Relaxed surfaces of AuCuInAlSe4 (I-4)

Miller indices refer to the conventional cell with roughly a = 5.8 Å, c = 11.3 Å. A slab's termination, or an adsorbate's site, needn't be the most stable one. Unless it was free, the lattice is the bulk crystal's, which may come from another functional.

A (101) slab (3 Al, 3 Au, 3 Cu, 3 In and 12 Se atoms), relaxed in r2SCAN+rVV10 with the first 10 atoms held:
24
Lattice="5.8205 0 0 -2.9103 6.3782 0 0 0 29.2291" pbc="T T F"
Se -1.279 5.644 11.701
Au 2.91 3.722 12.349
Se 4.364 1.72 13.155
Cu 0 6.248 13.644
Se 1.279 4.317 14.289
Al 0 2.394 14.939
Se 1.456 0.552 15.432
In 2.91 4.92 16.234
Se -1.279 2.989 16.88
Au 2.91 1.067 17.529
Se -1.074 4.355 7.627
Au 2.957 5.863 8.237
Cu 3.245 3.115 8.92
Se 4.014 0.77 9.148
Al -0.107 5.086 9.66
Se 1.375 3.267 10.297
In -0.01 1.172 11.045
Se 1.424 5.354 18.288
Cu -0.13 3.631 18.926
Se 1.059 1.565 19.328
Al 2.856 5.927 20.157
In 3.336 1.954 20.435
Se -1.417 4.249 20.822
Se 4.342 0.172 21.896

A (110) slab (6 Al, 6 Au, 6 Cu, 6 In and 24 Se atoms), relaxed in r2SCAN+rVV10 with the first 24 atoms held:
48
Lattice="8.2314 0 0 0 11.351 0 0 0 26.6872" pbc="T T F"
Se 3.991 1.414 11.162
Se 8.106 7.09 11.162
Cu 2.058 2.838 11.286
In 6.174 2.838 11.286
In 2.058 8.513 11.286
Cu 6.174 8.513 11.286
Se 0.125 1.414 11.409
Se 4.241 7.09 11.409
Se 2.182 4.261 13.219
Se 6.297 9.937 13.219
Al 0 0 13.344
Au 4.116 0 13.344
Au 0 5.676 13.344
Al 4.116 5.676 13.344
Se 6.05 4.261 13.469
Se 1.934 9.937 13.469
Se 8.106 1.414 15.278
Se 3.991 7.09 15.278
In 2.058 2.838 15.401
Cu 6.174 2.838 15.401
Cu 2.058 8.513 15.401
In 6.174 8.513 15.401
Se 4.241 1.414 15.525
Se 0.125 7.09 15.525
Se 0.125 6.972 6.936
Se 4.336 1.012 7.193
Cu 1.275 8.503 8.087
In 3.358 2.878 8.401
Al 8.093 6.062 8.984
Se 5.861 9.396 9
Se 6.404 4.256 9.062
Al 4.266 11.094 9.232
Se 2 10.23 9.36
Se 1.685 4.413 9.522
Au 4.136 5.123 9.627
Au 7.28 11.058 10.006
Au 5.067 5.383 16.681
Au 8.211 10.798 17.06
Se 2.43 10.089 17.165
Se 2.116 4.555 17.327
Al 8.081 5.418 17.455
Se 5.944 9.932 17.625
Al 4.254 0.387 17.704
Se 6.487 3.72 17.687
In 0.757 8.554 18.286
Cu 2.841 2.828 18.6
Se 8.011 6.688 19.494
Se 3.99 1.297 19.751

A (102) slab (6 Al, 6 Au, 6 Cu, 6 In and 24 Se atoms), relaxed in r2SCAN+rVV10 with the first 16 atoms held:
48
Lattice="5.8205 0 0 0 16.2591 0 0 0 24.7442" pbc="T T F"
Se 1.456 2.059 11.233
Se 1.279 5.992 11.349
Al 0 3.962 11.353
Cu 0 8.027 11.353
Au 0 12.092 11.353
Se 1.631 14.12 11.35
In 0 16.157 11.353
Se 1.454 9.937 11.479
Se 4.366 8.105 13.265
Au 2.91 1.879 13.385
Se 4.541 3.907 13.382
In 2.91 5.943 13.385
Al 2.91 10.008 13.385
Se 4.19 12.038 13.381
Cu 2.91 14.073 13.385
Se 4.364 15.983 13.511
Se 1.209 6.252 6.651
Se 1.908 2.286 6.957
Se 1.695 13.893 7.238
Se 1.352 10.023 7.331
Au 1.249 0.015 7.579
In 0.407 4.036 7.877
Al 0.441 7.998 8.069
Cu 0.481 12.1 8.093
Au 2.185 6.182 8.996
Cu 2.76 1.841 9.166
Al 2.842 14.319 9.24
Se 4.316 16.227 9.239
Se 4.335 12.356 9.277
Se 4.34 7.942 9.427
In 2.959 10.226 9.368
Se 4.267 3.99 9.504
Se 1.333 14.102 15.205
Se 1.076 1.915 15.292
Se 1.528 9.78 15.345
Cu 5.751 4.037 15.536
Se 1.412 5.958 15.48
In 5.731 11.864 15.543
Al 5.759 16.02 15.497
Au 4.871 7.944 15.719
In 3.392 1.982 16.384
Al 3.355 6.129 16.84
Au 2.975 13.216 16.774
Cu 3.325 9.9 16.928
Se 4.37 16.125 17.363
Se 4.367 4.092 17.494
Se 4.555 11.726 17.817
Se 4.161 7.904 18.1

A (121) slab (5 Al, 5 Au, 5 Cu, 5 In and 20 Se atoms), relaxed in r2SCAN+rVV10 with the first 14 atoms held:
40
Lattice="7.0108 0 0 0.2377 10.8097 0 0 0 26.556" pbc="T T F"
Se 1.071 1.442 11.216
Al 2.416 6.215 11.61
Se 0.136 5.487 11.775
Cu 1.327 10.079 12.244
Se 6.051 9.452 12.636
Au 7.011 3.134 12.879
Se 4.585 2.316 13.35
In 5.922 6.998 13.513
Se 3.488 6.09 13.753
Al 4.595 0.053 14.147
Se 2.552 10.135 14.312
Cu 3.505 3.918 14.781
Se 1.218 3.29 15.173
Au 2.416 7.782 15.416
Se 0.972 0.046 7.482
Se 6.779 3.712 7.825
Cu 3.017 0.542 8.274
Se 5.804 7.412 8.263
Au 1.853 4.35 8.858
Al 7.038 1.698 8.998
In 0.77 8.799 9.015
Se 4.857 0.75 9.54
Cu 6.31 5.425 9.477
Se 3.832 4.867 10.181
Au 5.33 8.711 10.328
Se 2.571 8.486 10.843
In 3.482 2.393 10.995
Se 6.965 6.935 15.873
In 1.303 0.936 16.139
Se 6.118 10.637 16.168
Al 6.95 4.663 16.74
Se 4.737 3.785 16.9
Au 4.035 0.692 17.505
Cu 6.325 8.615 17.548
In 3.083 5.615 17.6
Se 3.756 8.086 17.751
Al 1.787 9.15 18.644
Se 1.906 0.728 18.675
Se 1.085 4.644 18.767
Se 7.015 8.392 19.748

A (100) slab (8 Al, 8 Au, 8 Cu, 8 In and 32 Se atoms), relaxed in r2SCAN+rVV10 with the first 24 atoms held:
64
Lattice="11.351 0 0 0 11.641 0 0 0 25.9829" pbc="T T F"
In 2.838 0 11.536
Cu 8.513 0 11.536
Al 0 2.91 11.536
Au 5.676 2.91 11.536
In 2.838 5.821 11.536
Cu 8.513 5.821 11.536
Al 0 8.731 11.536
Au 5.676 8.731 11.536
Se 9.937 1.454 12.816
Se 9.937 7.275 12.816
Se 1.414 4.19 12.992
Se 7.09 4.541 12.991
Se 1.414 10.01 12.992
Se 7.09 10.362 12.991
Se 4.261 1.456 13.167
Se 4.261 7.277 13.167
Au 0 0 14.447
Al 5.676 0 14.447
Cu 2.838 2.91 14.447
In 8.513 2.91 14.447
Au 0 5.821 14.447
Al 5.676 5.821 14.447
Cu 2.838 8.731 14.447
In 8.513 8.731 14.447
Se 4.169 1.491 6.925
Se 2.203 5.176 6.911
Se 7.059 4.691 7.276
Se 3.842 7.039 7.31
Cu 3.287 3.383 7.929
In 9.307 7.042 8.099
Au 0.409 5.155 8.55
Al 5.557 5.94 8.653
Al 5.074 0.6 8.752
Cu 3.179 8.39 9.047
In 7.603 3.551 9.451
Se 4.238 4.327 9.93
Se 4.293 10.26 9.869
Au 11.295 11.615 9.913
Se 7.093 1.075 9.953
Se 1.538 1.797 10.036
Se 7.073 7.172 10.013
Se 1.34 7.405 10.12
Se 10.005 4.378 10.205
Se 9.703 9.842 10.202
Se 4.027 4.709 15.781
Se 4.329 10.174 15.778
Se 7.214 1.113 15.947
Se 7.015 7.146 15.863
Se 1.418 1.835 16.03
Se 1.397 7.379 15.97
Au 5.619 2.936 16.07
Se 9.969 4.291 16.114
Se 9.914 10.225 16.053
In 1.927 11 16.532
Cu 8.854 6.161 16.936
Al 10.749 2.31 17.231
Al 11.233 8.611 17.33
Au 6.084 9.396 17.432
In 3.632 7.509 17.883
Cu 8.962 11.168 18.054
Se 9.517 7.513 18.673
Se 1.383 9.86 18.707
Se 9.844 1.42 19.058
Se 7.878 9.375 19.072
